Relaxed structures from a DFT study of these cases:
- interstitial H in TiAlN2 (I41/amd)
- a neutral Al vacancy in TiAlN2 (I41/amd); reconstructed, with one Ti atom moved from its own site to a site of Al
- H trapped at a vacancy of Al in TiAlN2 (I41/amd)
- a neutral N vacancy in TiAlN2 (I41/amd)
- H trapped at a vacancy of N in TiAlN2 (I41/amd)
- a neutral Ti vacancy in TiAlN2 (I41/amd); reconstructed, with one Al atom moved from its own site to a site of Ti
- H trapped at a vacancy of Ti in TiAlN2 (I41/amd)
- H migration by the interstitial mechanism in TiAlN2 (I41/amd)

They can include metastable forms, forms that only their symmetry keeps from distorting, and reference structures, such as a clean host or a free molecule. Many lattices were held, and may come from another functional. Learned potentials proposed many of the starting structures, and made any amorphous part.

A supercell (32 Al, 1 H, 63 N and 32 Ti atoms), relaxed in r2SCAN:
128
Lattice="-8.3154 -8.3154 0 8.3154 -8.3154 0 0 8.3154 8.3222" pbc="T T T"
Al -2.079 -14.544 -0.001
Ti 0.017 -12.473 0.014
Ti 4.145 -12.472 0.001
Al -2.079 -10.401 -0.001
Al 2.084 -10.392 -0.001
Al 2.072 -6.237 -0.001
H -2.081 -4.157 0.038
Ti 0.008 -4.157 0.002
Ti 4.14 -4.157 0.014
N -2.079 -12.473 0.097
N 2.099 -12.473 0.102
N -6.237 -8.315 0.11
N -2.079 -8.348 0.107
N 2.079 -8.315 0.11
N 6.236 -8.281 0.107
N 2.057 -4.157 0.102
N -2.079 -6.196 1.939
N -2.079 -2.118 1.94
N -2.079 -10.403 1.981
N 2.084 -10.397 1.975
N -6.232 -6.232 1.975
N 2.074 -6.233 1.976
N 6.236 -6.226 1.981
N 2.074 -2.082 1.975
Ti 0.006 -14.548 2.076
Ti 0.006 -10.397 2.076
Al -2.079 -8.346 2.084
Al 2.079 -8.315 2.085
Al 6.236 -8.284 2.084
Ti -4.153 -6.239 2.079
Ti -0.006 -6.239 2.079
Ti 4.151 -6.233 2.076
Al -6.232 -4.157 2.084
Al 2.073 -4.157 2.084
Al 6.236 -4.157 2.082
Ti -4.152 -2.075 2.079
Ti -0.005 -2.075 2.079
Ti 4.151 -2.082 2.076
Al 2.079 0.001 2.085
N 0.003 -12.472 2.186
N -4.152 -8.316 2.183
N -0.006 -8.316 2.183
N 4.163 -8.314 2.183
N -4.136 -4.157 2.179
Al -2.079 -4.157 2.187
N -0.021 -4.157 2.18
N 4.154 -4.157 2.186
N -0.006 0.001 2.183
N -2.079 -8.314 4.05
N 2.079 -8.315 4.055
N -6.23 -4.157 4.056
N -2.079 -4.157 4.091
N 2.073 -4.157 4.056
N 6.236 -4.157 4.064
N -2.079 0 4.05
N 2.079 0.001 4.055
Al 0.004 -8.314 4.161
Al 4.153 -8.315 4.161
Ti -2.079 -6.238 4.159
Ti 2.079 -6.237 4.162
Al -4.178 -4.157 4.172
Al 0.02 -4.157 4.172
Al 4.154 -4.157 4.163
Ti -6.237 -2.077 4.162
Ti -2.079 -2.076 4.159
Ti 2.079 -2.077 4.162
Ti 6.236 -2.08 4.175
Al 0.004 0 4.161
Al 4.154 0.001 4.161
Ti -2.079 2.081 4.175
Ti 2.079 2.078 4.162
Al 0.003 4.158 4.163
N 0 -10.394 4.266
N -4.16 -6.232 4.264
N 0.002 -6.232 4.264
N 4.157 -6.236 4.266
N -4.16 -2.082 4.264
N 0.002 -2.082 4.264
N 4.157 -2.078 4.266
N 0 2.08 4.266
N -0.003 -8.307 6.135
N -4.16 -4.157 6.146
N 0.002 -4.157 6.146
N 4.167 -4.157 6.138
N -4.155 -0.007 6.135
N -0.003 -0.007 6.135
N 4.16 0.008 6.135
N -0.01 4.159 6.138
Ti -2.079 -8.298 6.222
Al -4.163 -6.228 6.242
Al 0.005 -6.228 6.242
Ti -2.079 -4.157 6.229
Ti 6.236 -4.156 6.229
Al -4.163 -2.086 6.242
Al 0.005 -2.086 6.242
Al 4.16 -2.076 6.243
Al 8.312 -2.076 6.243
Ti -6.237 0.001 6.244
Ti -2.079 -0.016 6.222
Ti 2.078 0.001 6.244
Al -4.155 2.078 6.243
Al -0.003 2.078 6.243
N -2.079 -6.231 6.344
Ti 2.106 -4.157 6.257
N -2.079 -2.083 6.344
N 6.236 -2.058 6.339
N -2.079 2.06 6.339
Ti 2.051 4.158 6.257
N 2.088 -6.236 6.35
N -6.246 -2.078 6.35
N 2.088 -2.078 6.35
N 2.07 2.079 6.35
N 0.008 -6.23 8.219
N -4.166 -2.084 8.219
N 0.008 -2.084 8.219
N 4.181 -2.074 8.219
N -4.134 2.076 8.219
N -0.024 2.075 8.22
N 4.149 2.085 8.219
N -0.024 6.242 8.219
Al 6.236 -1.924 8.299
Ti -8.29 0.016 8.32
Ti -4.184 -0.014 8.321
Ti 0.025 -0.014 8.32
Ti 4.132 0.016 8.32
Al -2.079 1.925 8.299
Al -6.231 2.078 8.321
Al 2.072 6.238 8.321

A supercell (32 Al, 1 H, 64 N and 31 Ti atoms), relaxed in r2SCAN:
128
Lattice="-8.3154 -8.3154 0 8.3154 -8.3154 0 0 8.3154 8.3222" pbc="T T T"
Ti -4.157 -12.468 -0.001
Ti 0.002 -12.451 0
Al -2.08 -10.404 0.002
Al 2.08 -10.402 0.006
Ti -4.139 -8.315 0.018
Ti -0.004 -8.315 0.004
Al -6.26 -6.26 0.007
Al -2.08 -6.226 0.002
Al 2.08 -6.229 0.006
Al 6.264 -6.243 0.024
Ti 0.002 -4.179 0
Al -2.051 -2.071 0.024
Al 2.056 -2.055 0.007
N 2.077 -12.474 0.096
N -2.075 -12.45 0.085
N -6.279 -8.315 0.063
N -2.083 -8.315 0.122
N 2.074 -8.315 0.089
Ti 4.109 -8.315 0.063
N 6.32 -8.316 0.074
N -2.075 -4.181 0.085
N 2.077 -4.157 0.096
Al 0.027 0 0.059
H 6.271 -8.314 1.104
N -2.078 -10.394 1.983
N 2.074 -10.405 1.984
N -6.231 -6.219 1.986
N -2.079 -6.237 1.983
N 2.074 -6.225 1.984
N 6.239 -6.107 1.979
N -2.076 -2.207 1.979
N 2.084 -2.096 1.986
Al -2.086 -12.454 2.083
Ti -4.162 -10.391 2.072
Ti 0.001 -10.396 2.068
Ti 4.208 -10.345 2.071
Al -6.239 -8.315 2.072
Al -2.07 -8.315 2.087
Al 2.061 -8.315 2.093
Ti 4.208 -6.285 2.071
Ti -4.162 -6.239 2.072
Ti 0.001 -6.234 2.068
Al -6.229 -4.155 2.084
Al -2.087 -4.176 2.083
Al 2.087 -4.16 2.083
Ti -0.048 -2.064 2.114
N 0.133 0 2.105
Ti -0.047 2.065 2.114
N 0.012 -12.474 2.18
N -4.166 -8.315 2.183
N -0.002 -8.315 2.19
N 4.034 -8.316 2.163
N -4.168 -4.161 2.179
N 0.012 -4.156 2.18
N 4.148 -4.154 2.179
N -2.078 -8.315 4.053
N 2.054 -8.315 4.076
Ti 6.238 -6.283 4.074
N -6.239 -4.156 4.069
N -2.076 -4.159 4.076
N 2.077 -4.159 4.069
N 6.239 -4.156 4.076
Ti -2.078 -2.032 4.074
Al -4.076 0 4.108
Al -0.064 0 4.094
N 2.091 0 4.071
Al -0.009 -12.458 4.161
Al 0.013 -8.315 4.169
Ti -2.082 -6.249 4.188
Ti 2.085 -6.243 4.176
Al -4.148 -4.152 4.154
Al -0.009 -4.172 4.161
Al 4.168 -4.163 4.154
Ti -6.23 -2.072 4.176
Ti 2.076 -2.076 4.158
Ti 6.233 -2.066 4.188
N -2.076 0 4.192
Al 4.129 0 4.157
Ti 2.076 2.076 4.157
N 0.003 -10.385 4.27
N -4.162 -6.239 4.265
N 0.003 -6.246 4.27
N 4.162 -6.243 4.252
N -4.153 -2.072 4.252
N -0.003 -2.067 4.251
N 4.153 -2.076 4.265
N -0.003 2.067 4.251
N -4.156 -4.158 6.139
N 0 -4.168 6.145
N 4.159 -4.157 6.139
N -4.158 0 6.146
N 0.001 0 6.134
N 0 4.168 6.145
Ti -2.1 -8.315 6.156
N -0.003 -8.315 6.203
Ti 2.124 -8.315 6.192
Ti -6.238 -4.153 6.242
Ti 2.077 -4.162 6.242
Al -4.141 -2.077 6.236
Al -0.012 -2.069 6.232
Ti 2.057 0 6.229
N 4.161 0 6.156
Al -4.141 2.077 6.237
Al -0.011 2.069 6.232
Al 0.002 -10.364 6.266
Al 0.003 -6.266 6.266
N 2.086 -6.239 6.34
Ti -2.076 -4.172 6.253
N -6.229 -2.076 6.34
N -2.076 -2.077 6.333
N 2.075 -2.08 6.343
Al 4.153 -2.073 6.251
Ti -2.07 0 6.295
N -2.076 2.077 6.333
N 2.075 2.08 6.343
Al 4.152 2.074 6.251
Ti -2.076 4.172 6.253
N -2.08 -6.238 6.351
N 6.235 -2.077 6.351
N 0.003 -6.301 8.244
N -4.157 -2.079 8.221
N 0 -2.082 8.217
N 4.161 -2.075 8.225
N -4.157 2.08 8.221
N 0 2.083 8.217
N 4.161 2.075 8.225
N 0.003 6.302 8.244
Ti -4.157 4.153 8.321

A supercell (32 Al, 1 H, 64 N and 31 Ti atoms), relaxed in r2SCAN:
128
Lattice="-8.3154 -8.3154 0 8.3154 -8.3154 0 0 8.3154 8.3222" pbc="T T T"
Al 2.046 -14.578 0.004
Ti -0.007 -12.453 0.01
Al -2.083 -10.406 0.003
Al 2.094 -10.376 0.006
Al 6.27 -10.301 0.04
Ti -4.138 -8.315 0.012
Ti -0.013 -8.315 0.001
Al 2.094 -6.254 0.006
Al 6.27 -6.329 0.04
Al -2.082 -6.224 0.003
Ti -0.007 -4.177 0.01
Al 2.046 -2.052 0.004
N 2.076 -12.474 0.099
N -2.075 -12.442 0.088
N -6.309 -8.315 0.073
N -2.084 -8.315 0.125
N 2.097 -8.315 0.08
Ti 4.229 -8.315 0.112
N -2.075 -4.188 0.088
N 2.076 -4.156 0.099
N -2.083 -10.393 1.98
N 2.081 -10.402 1.984
N -6.252 -6.243 1.983
N -2.083 -6.237 1.98
N 2.081 -6.228 1.984
N 6.248 -6.1 1.99
N -2.067 -2.214 1.99
N 2.063 -2.071 1.983
H -1.008 -0.001 2.008
Ti -0.043 -14.46 2.112
Ti -4.168 -10.378 2.071
Ti 0.003 -10.404 2.062
Al -6.255 -8.315 2.053
Al -2.065 -8.315 2.082
Al 2.066 -8.315 2.083
Ti -4.168 -6.252 2.071
Ti 4.218 -6.294 2.077
Ti 0.003 -6.226 2.061
Al -2.11 -4.184 2.079
Al 2.106 -4.177 2.08
Al -6.21 -4.138 2.08
Al 6.205 -4.13 2.079
Ti -0.043 -2.17 2.112
Ti -4.097 -2.021 2.077
N 0.017 0.001 2.146
N 0.018 -12.452 2.191
N -4.177 -8.315 2.18
N 0.006 -8.315 2.182
N 4.043 -8.315 2.178
N -4.171 -4.165 2.179
N 0.018 -4.178 2.191
N 4.144 -4.15 2.179
N -2.078 -8.315 4.033
N 2.059 0 4.046
N 2.057 -8.315 4.074
Ti 6.242 -6.273 4.082
N -6.236 -4.154 4.068
N -2.078 -4.164 4.079
N 2.079 -4.161 4.068
N 6.237 -4.15 4.079
Ti -2.073 -2.041 4.082
Al -4.067 0 4.115
Al 4.127 0 4.149
Al -0.01 -12.445 4.174
Al 0.016 -8.315 4.162
Ti -2.085 -6.252 4.174
Ti 2.089 -6.245 4.174
Al -4.148 -4.155 4.156
Al -0.01 -4.185 4.174
Al 4.167 -4.159 4.156
Ti -6.226 -2.07 4.174
Ti 2.071 -2.081 4.159
Ti 6.231 -2.063 4.174
N -2.062 0 4.198
Al -0.047 0.001 4.164
Ti 2.071 2.081 4.159
N 0.004 -10.382 4.268
N -4.166 -6.243 4.261
N 0.004 -6.248 4.268
N 4.166 -6.239 4.256
N -4.149 -2.075 4.257
N -0.004 -2.076 4.258
N 4.149 -2.072 4.261
N -0.004 2.077 4.259
N -4.157 -4.162 6.141
N 4.158 -4.153 6.141
N -4.157 0 6.144
N 0.01 0 6.15
N 4.157 0 6.146
Ti -2.101 -8.315 6.159
N 0.006 -8.315 6.185
Ti 2.13 -8.315 6.189
Ti -6.23 -4.156 6.248
N 0.001 -4.171 6.151
Ti 2.085 -4.159 6.248
Al -4.141 -2.077 6.239
Al -0.011 -2.085 6.241
Ti 2.058 0 6.224
Al -4.141 2.077 6.239
Al -0.012 2.086 6.241
N 0.001 4.171 6.151
Al -0.001 -6.251 6.258
N -2.081 -6.234 6.336
N 2.087 -6.239 6.338
Ti -2.084 -4.181 6.266
Ti 6.231 -4.133 6.266
N -6.229 -2.076 6.338
N -2.078 -2.078 6.336
N 2.079 -2.079 6.344
Al 4.157 -2.063 6.253
N 6.234 -2.08 6.336
Ti -2.075 0 6.307
N -2.077 2.078 6.336
N 2.079 2.079 6.344
Al 4.157 2.063 6.253
Al -0.001 6.252 6.258
N -0.003 -6.31 8.24
N -4.162 -2.079 8.221
N 0.002 -2.074 8.217
N 4.171 -2.072 8.232
N -4.162 2.08 8.221
N 0.002 2.075 8.217
N 4.171 2.072 8.232
N -0.003 6.311 8.24
Al -0.014 -8.315 8.262
Ti -4.151 -4.157 8.314
N 6.299 0.001 8.261
Ti -4.151 4.158 8.314
